Relaxed structures from a DFT study of these cases:
- the reaction In* + PMe3(g) → In(PMe3)* at a top In atom (originally bonded to 6 F) on InF3(01-12)
- the reaction In(PMe3)* + 3 F* → In vacancy + InF3(PMe3)(g) at a top In atom (originally bonded to 6 F) on InF3(01-12)
- the reaction In* + 3 F* → In vacancy + InF3(g) at a top In atom (originally bonded to 6 F) on InF3(01-12)
- the reaction In* + 3 F* + PMe3(g) → In vacancy + InF3(PMe3)(g) at a top In atom (originally bonded to 6 F) on InF3(01-12)
- the vacancy left by removing a top In atom (originally bonded to 6 F) and 3 F on InF3(01-12)
- the etch reaction InF3(s) + PMe3(g) → InF3(PMe3)(g) of bulk InF3 (R-3c)
- a top In atom (originally bonded to 6 F) carrying 1 PMe3 on InF3(01-12)

They can include metastable forms and reference structures, such as a clean host or a free molecule. Learned potentials proposed many of the starting structures, and made any amorphous part.

A slab (C3F72H9In24P), relaxed in r2SCAN+rVV10 with the first 24 atoms held:
109
Lattice="11.4597 0 0 5.7299 10.2496 0 0 0 30" pbc="T T F"
F 4.925 1.24 6.003
F 10.655 1.24 6.003
F 7.801 6.435 6
F 13.531 6.436 6
F 10.554 8.828 6.565
F 16.284 8.828 6.565
F 7.689 9.105 6.56
F 13.419 9.105 6.56
F 5.389 3.709 6.727
F 11.118 3.709 6.727
F 2.524 3.971 6.723
F 8.254 3.971 6.723
In 0.406 0.037 7.272
In 6.136 0.037 7.272
F 1.966 1.437 7.312
F 7.696 1.437 7.312
In 3.796 2.465 7.317
In 9.526 2.465 7.317
In 6.662 5.218 7.319
In 12.392 5.218 7.319
F 4.825 6.239 7.313
F 10.555 6.239 7.314
In 9 7.645 7.278
In 14.73 7.645 7.277
F 4.719 0.987 8.479
F 10.483 1.023 8.494
F 7.557 6.721 8.462
F 13.279 6.727 8.459
F 9.624 8.361 9.135
F 15.356 8.383 9.119
F 6.764 9.602 9.146
F 12.479 9.57 9.123
F 3.719 3.34 9.197
F 9.434 3.354 9.188
F 6.606 4.314 9.189
F 12.36 4.291 9.181
F 5.84 6.78 10.521
F 11.583 6.758 10.528
F 2.995 0.874 10.604
F 8.729 0.862 10.589
F 8.77 5.926 10.637
F 14.519 5.902 10.586
F 5.962 1.761 10.677
F 11.677 1.742 10.791
In 4.098 2.552 11.096
In 9.803 2.562 11.081
In 6.923 5.114 11.1
In 12.679 5.088 11.09
In 9.81 7.643 11.099
In 15.507 7.647 11.077
In 12.658 10.232 11.098
In 6.953 10.22 11.15
F 10.811 4.309 11.534
F 13.646 8.454 11.467
F 5.088 4.293 11.59
F 7.989 8.487 11.589
F 16.609 9.323 11.592
F 10.856 9.359 11.612
F 2.328 3.442 11.695
F 8.033 3.464 11.661
F 4.309 1.784 13.03
F 7.195 5.92 13.014
F 13.034 5.864 12.999
F 4.373 6.796 12.965
F 10.17 6.898 13.015
F 1.478 0.568 13.141
F 7.116 0.679 13.055
F 9.869 1.872 13.053
F 6.364 3.483 13.749
F 11.987 3.475 13.675
F 14.891 9.2 13.67
F 9.163 9.187 14.135
F 12.163 8.573 14.634
F 6.104 8.654 14.746
F 3.44 3.965 14.776
In 13.032 4.863 14.826
In 15.744 7.68 14.829
In 4.927 2.482 14.881
In 10.503 2.637 14.873
In 7.171 5.045 14.892
In 13.487 10.151 14.876
F 9.043 4.093 14.96
In 10.278 7.633 14.953
In 7.601 10.147 15.08
F 11.38 5.962 15.423
F 11.583 1.02 15.472
F 14.205 6.432 15.514
F 8.414 6.611 15.45
F 6.118 0.946 15.629
F 3.297 1.431 15.635
F 8.896 1.478 15.612
F 5.561 6.214 15.574
F 11.945 3.586 16.171
F 6.099 3.718 16.193
F 14.735 8.98 16.175
F 10.087 8.479 16.74
H 6.608 7.403 17.553
P 7.479 9.641 17.6
H 16.538 9.952 17.681
H 8.358 7.435 17.846
H 11.68 1.189 18.069
C 7.41 7.905 18.095
C 0.202 0.11 18.224
H 9.74 10.014 18.26
H 3.043 1.254 18.362
C 3.054 0.184 18.565
H 7.22 7.847 19.169
H 5.833 10.142 19.289
H 2.879 0.01 19.629

A slab (C3F72H9In24P), relaxed in r2SCAN+rVV10 with the first 24 atoms held:
109
Lattice="11.4597 0 0 5.7299 10.2496 0 0 0 30" pbc="T T F"
F 4.925 1.24 6.003
F 10.655 1.24 6.003
F 7.801 6.435 6
F 13.531 6.436 6
F 10.554 8.828 6.565
F 16.284 8.828 6.565
F 7.689 9.105 6.56
F 13.419 9.105 6.56
F 5.389 3.709 6.727
F 11.118 3.709 6.727
F 2.524 3.971 6.723
F 8.254 3.971 6.723
In 0.406 0.037 7.272
In 6.136 0.037 7.272
F 1.966 1.437 7.312
F 7.696 1.437 7.312
In 3.796 2.465 7.317
In 9.526 2.465 7.317
In 6.662 5.218 7.319
In 12.392 5.218 7.319
F 4.825 6.239 7.313
F 10.555 6.239 7.314
In 9 7.645 7.278
In 14.73 7.645 7.277
F 4.719 0.986 8.478
F 10.482 1.021 8.493
F 7.558 6.72 8.462
F 13.28 6.726 8.458
F 9.626 8.359 9.135
F 15.358 8.381 9.119
F 6.766 9.604 9.147
F 12.481 9.569 9.123
F 3.719 3.338 9.198
F 9.435 3.353 9.188
F 6.607 4.311 9.188
F 12.36 4.291 9.181
F 5.841 6.775 10.517
F 11.585 6.754 10.526
F 2.998 0.871 10.605
F 8.731 0.859 10.588
F 8.775 5.923 10.634
F 14.52 5.899 10.584
F 5.964 1.757 10.675
F 11.68 1.739 10.786
In 4.101 2.55 11.096
In 9.806 2.559 11.081
In 6.928 5.111 11.098
In 12.681 5.086 11.09
In 9.812 7.641 11.1
In 15.51 7.644 11.076
In 12.661 10.229 11.098
In 6.955 10.218 11.152
F 10.814 4.305 11.537
F 13.648 8.45 11.466
F 5.092 4.29 11.589
F 7.988 8.481 11.583
F 16.61 9.322 11.588
F 10.858 9.356 11.61
F 2.329 3.439 11.692
F 8.035 3.459 11.658
F 4.312 1.784 13.032
F 7.2 5.914 13.013
F 13.036 5.857 13.002
F 4.376 6.792 12.964
F 10.175 6.892 13.014
F 1.477 0.565 13.143
F 7.121 0.676 13.055
F 9.875 1.867 13.053
F 11.994 3.467 13.679
F 14.896 9.198 13.67
F 6.368 3.477 13.751
F 9.158 9.18 14.122
F 12.166 8.571 14.628
F 6.107 8.652 14.736
F 3.44 3.958 14.786
In 13.032 4.861 14.83
In 15.748 7.676 14.827
In 4.93 2.478 14.885
In 10.508 2.629 14.875
In 7.176 5.04 14.892
In 10.278 7.633 14.95
In 13.489 10.147 14.876
F 9.049 4.089 14.958
In 7.604 10.14 15.081
F 11.385 5.969 15.428
F 8.419 6.608 15.447
F 11.593 1.019 15.483
F 14.213 6.428 15.512
F 6.122 0.943 15.63
F 3.302 1.421 15.633
F 8.9 1.474 15.61
F 5.568 6.211 15.572
F 11.944 3.587 16.174
F 6.1 3.715 16.195
F 14.737 8.975 16.175
F 10.081 8.5 16.726
H 6.661 7.372 17.551
P 7.485 9.627 17.602
H 16.539 9.893 17.694
H 8.406 7.439 17.87
H 11.654 1.148 18.07
C 7.445 7.891 18.103
C 0.198 0.07 18.23
H 9.745 10.074 18.223
H 2.989 1.27 18.386
C 3.05 0.196 18.56
H 7.239 7.834 19.173
H 5.837 10.104 19.297
H 8.638 10.238 19.623

A slab (C3F72H9In24P), relaxed in r2SCAN+rVV10 with the first 24 atoms held:
109
Lattice="11.4597 0 0 5.7299 10.2496 0 0 0 30" pbc="T T F"
F 4.925 1.24 6.003
F 10.655 1.24 6.003
F 7.801 6.435 6
F 13.531 6.436 6
F 10.554 8.828 6.565
F 16.284 8.828 6.565
F 7.689 9.105 6.56
F 13.419 9.105 6.56
F 5.389 3.709 6.727
F 11.118 3.709 6.727
F 2.524 3.971 6.723
F 8.254 3.971 6.723
In 0.406 0.037 7.272
In 6.136 0.037 7.272
F 1.966 1.437 7.312
F 7.696 1.437 7.312
In 3.796 2.465 7.317
In 9.526 2.465 7.317
In 6.662 5.218 7.319
In 12.392 5.218 7.319
F 4.825 6.239 7.313
F 10.555 6.239 7.314
In 9 7.645 7.278
In 14.73 7.645 7.277
F 4.719 0.986 8.479
F 10.481 1.021 8.493
F 7.558 6.72 8.462
F 13.28 6.726 8.458
F 9.626 8.359 9.135
F 15.358 8.381 9.119
F 6.766 9.604 9.147
F 12.48 9.569 9.123
F 3.719 3.338 9.198
F 9.435 3.353 9.188
F 6.607 4.312 9.188
F 12.36 4.291 9.181
F 5.841 6.776 10.517
F 11.585 6.755 10.526
F 2.999 0.871 10.606
F 8.73 0.859 10.588
F 8.775 5.923 10.633
F 14.52 5.9 10.585
F 5.964 1.757 10.675
F 11.68 1.74 10.786
In 4.1 2.551 11.096
In 9.806 2.559 11.08
In 6.928 5.112 11.098
In 12.681 5.087 11.091
In 9.812 7.641 11.1
In 15.51 7.645 11.076
In 12.66 10.229 11.098
In 6.955 10.218 11.152
F 10.814 4.305 11.536
F 13.648 8.45 11.465
F 5.092 4.291 11.588
F 7.987 8.481 11.581
F 16.61 9.322 11.588
F 10.859 9.355 11.612
F 2.329 3.44 11.692
F 8.035 3.46 11.658
F 4.314 1.786 13.032
F 7.201 5.917 13.013
F 13.035 5.86 13.002
F 4.377 6.793 12.964
F 10.176 6.89 13.014
F 1.476 0.567 13.143
F 7.122 0.677 13.054
F 9.877 1.867 13.053
F 6.367 3.482 13.75
F 11.993 3.472 13.679
F 14.895 9.198 13.669
F 9.153 9.177 14.113
F 12.164 8.574 14.628
F 6.107 8.653 14.737
F 3.438 3.96 14.788
In 13.031 4.865 14.831
In 15.75 7.677 14.828
In 4.93 2.482 14.885
In 10.509 2.63 14.874
In 7.177 5.042 14.891
In 10.277 7.636 14.947
In 13.49 10.148 14.875
F 9.05 4.091 14.955
In 7.606 10.139 15.08
F 11.387 5.977 15.435
F 8.421 6.609 15.449
F 11.595 1.022 15.483
F 14.213 6.43 15.512
F 6.124 0.946 15.629
F 3.304 1.42 15.631
F 8.902 1.475 15.61
F 5.569 6.212 15.572
F 11.941 3.591 16.173
F 6.101 3.717 16.195
F 14.739 8.978 16.174
F 10.07 8.518 16.716
H 6.678 7.368 17.559
P 7.482 9.631 17.602
H 16.536 9.904 17.681
H 8.42 7.453 17.888
H 11.654 1.149 18.086
C 7.454 7.898 18.111
C 0.193 0.069 18.229
H 9.741 10.1 18.216
H 2.972 1.287 18.373
C 3.043 0.214 18.554
H 7.241 7.846 19.181
H 5.825 10.087 19.292
H 2.907 0.012 19.618

A slab (C3F72H9In24P), relaxed in r2SCAN+rVV10 with the first 24 atoms held:
109
Lattice="11.4597 0 0 5.7299 10.2496 0 0 0 30" pbc="T T F"
F 4.925 1.24 6.003
F 10.655 1.24 6.003
F 7.801 6.435 6
F 13.531 6.436 6
F 10.554 8.828 6.565
F 16.284 8.828 6.565
F 7.689 9.105 6.56
F 13.419 9.105 6.56
F 5.389 3.709 6.727
F 11.118 3.709 6.727
F 2.524 3.971 6.723
F 8.254 3.971 6.723
In 0.406 0.037 7.272
In 6.136 0.037 7.272
F 1.966 1.437 7.312
F 7.696 1.437 7.312
In 3.796 2.465 7.317
In 9.526 2.465 7.317
In 6.662 5.218 7.319
In 12.392 5.218 7.319
F 4.825 6.239 7.313
F 10.555 6.239 7.314
In 9 7.645 7.278
In 14.73 7.645 7.277
F 4.719 0.986 8.478
F 10.482 1.022 8.493
F 7.557 6.72 8.462
F 13.28 6.726 8.458
F 9.626 8.36 9.135
F 15.358 8.382 9.119
F 6.766 9.605 9.147
F 12.481 9.57 9.123
F 3.72 3.339 9.198
F 9.435 3.353 9.188
F 6.607 4.313 9.189
F 12.361 4.292 9.181
F 5.841 6.778 10.518
F 11.585 6.757 10.526
F 2.999 0.873 10.606
F 8.731 0.861 10.588
F 8.775 5.925 10.634
F 14.521 5.901 10.585
F 5.964 1.759 10.674
F 11.68 1.741 10.786
In 4.101 2.552 11.096
In 9.806 2.561 11.081
In 6.928 5.114 11.099
In 12.681 5.089 11.09
In 9.812 7.643 11.099
In 15.51 7.647 11.076
In 12.661 10.231 11.098
In 6.955 10.22 11.152
F 10.814 4.308 11.535
F 13.648 8.453 11.466
F 5.093 4.292 11.591
F 7.988 8.484 11.583
F 16.61 9.324 11.588
F 10.859 9.358 11.611
F 2.329 3.442 11.692
F 8.036 3.462 11.658
F 4.315 1.787 13.031
F 7.199 5.918 13.013
F 13.037 5.862 13.001
F 4.375 6.796 12.965
F 10.175 6.894 13.014
F 1.476 0.568 13.143
F 7.122 0.681 13.054
F 9.876 1.87 13.054
F 11.993 3.473 13.678
F 14.897 9.202 13.67
F 6.37 3.481 13.752
F 9.158 9.183 14.12
F 12.167 8.574 14.622
F 6.104 8.658 14.738
F 3.441 3.964 14.781
In 13.032 4.866 14.829
In 15.747 7.679 14.829
In 4.93 2.483 14.884
In 10.509 2.633 14.876
In 7.177 5.045 14.892
In 10.28 7.638 14.948
In 13.49 10.151 14.875
F 9.048 4.093 14.962
In 7.605 10.143 15.08
F 11.385 5.973 15.428
F 8.421 6.612 15.448
F 11.596 1.026 15.485
F 14.211 6.431 15.514
F 6.124 0.948 15.629
F 3.302 1.426 15.632
F 8.902 1.476 15.61
F 5.568 6.215 15.572
F 11.946 3.592 16.172
F 6.098 3.721 16.195
F 14.734 8.978 16.175
F 10.091 8.509 16.724
H 6.687 7.359 17.55
P 7.482 9.626 17.6
H 16.534 9.881 17.677
H 8.43 7.451 17.879
H 11.639 1.134 18.08
C 7.461 7.891 18.104
C 0.188 0.054 18.225
H 9.737 10.092 18.225
H 2.971 1.282 18.374
C 3.038 0.21 18.558
H 7.25 7.835 19.174
H 5.819 10.074 19.288
H 2.896 0.01 19.622
